Relaxed structures: Pm-3m ScAl3(111) on P-6m2 WC(11-20)

1 cell of ScAl3(111) on 2 of WC(11-20), with [1-10] along [0001]; the film is strained by +0.7% and −1.8% in the plane and +0.5% along its normal. The learned potential PET-MAD placed the film on the substrate, for up to three pairs of terminations. DFT then relaxed up to 6 Å on each side of the interface, with the rest of the substrate held and the rest of the film rigid, and the same atoms of each slab alone.

The interface (15 Al, 16 C, 5 Sc and 16 W atoms), relaxed in r2SCAN+rVV10:
52
Lattice="-5.6658 0 0 -2.8329 -5.0315 0 0 0 34.56" pbc="T T F"
C -7.081 -4.07 6.54
C -4.248 -4.07 6.54
W -5.666 -2.609 6.508
W -2.833 -2.609 6.508
W -5.665 -5.025 7.805
W -2.832 -5.025 7.805
C -4.25 -1.667 7.836
C -1.417 -1.667 7.836
C -7.084 -4.196 9.306
C -4.251 -4.196 9.306
W -5.666 -2.506 9.306
W -2.833 -2.506 9.306
C -4.252 -1.681 10.755
C -1.419 -1.681 10.755
W -5.665 0 10.75
W -2.832 0 10.75
C -7.082 -4.196 12.2
C -4.251 -4.195 12.201
W -5.666 -2.518 12.213
W -2.834 -2.518 12.211
W -5.666 -0.006 13.639
W -2.832 -0.003 13.645
C -4.252 -1.686 13.666
C -1.415 -1.686 13.666
C -7.075 -4.203 15.111
C -4.254 -4.202 15.112
W -2.833 -2.529 15.112
W -5.667 -2.519 15.166
W -5.663 -0.012 16.494
W -2.834 -0.046 16.496
C -4.257 -1.666 16.572
C -1.411 -1.666 16.575
Al -2.836 -2.528 17.906
Sc -5.669 -2.322 18.337
Al -7.123 -4.784 18.738
Al -4.209 -4.782 18.735
Al -7.087 -3.172 20.88
Al -4.251 -3.167 20.873
Al -5.671 -0.733 20.909
Sc -2.838 -0.677 20.924
Al -5.673 -4.011 23.265
Sc -2.843 -4.012 23.266
Al -4.261 -1.497 23.266
Al -1.429 -1.496 23.266
Al -2.842 -2.355 25.65
Sc -5.677 -2.34 25.586
Al -7.101 -4.851 25.651
Al -4.255 -4.852 25.65
Sc -2.847 -0.683 27.971
Al -5.677 -0.646 28.046
Al -7.107 -3.207 28.057
Al -4.245 -3.208 28.063

The strained slab of Pm-3m ScAl3(111) alone (15 Al and 5 Sc atoms), relaxed in r2SCAN+rVV10:
20
Lattice="-5.6658 0 0 -2.8329 -5.0315 0 0 0 23.04" pbc="T T F"
Al -7.09 -5.005 6.657
Al -4.23 -5.015 6.657
Al -2.818 -2.548 6.686
Sc -5.659 -2.51 6.835
Al -7.096 -3.365 9.126
Al -4.226 -3.362 9.126
Al -5.658 -0.818 9.125
Sc -2.824 -0.835 9.178
Al -5.663 -4.199 11.517
Sc -2.832 -4.2 11.518
Al -4.25 -1.685 11.518
Al -1.418 -1.684 11.518
Sc -5.666 -2.528 13.838
Al -2.832 -2.543 13.902
Al -4.258 -0.008 13.903
Al -1.411 -0.009 13.902
Sc -2.836 -0.871 16.224
Al -7.097 -3.395 16.309
Al -4.234 -3.395 16.315
Al -5.667 -0.834 16.298
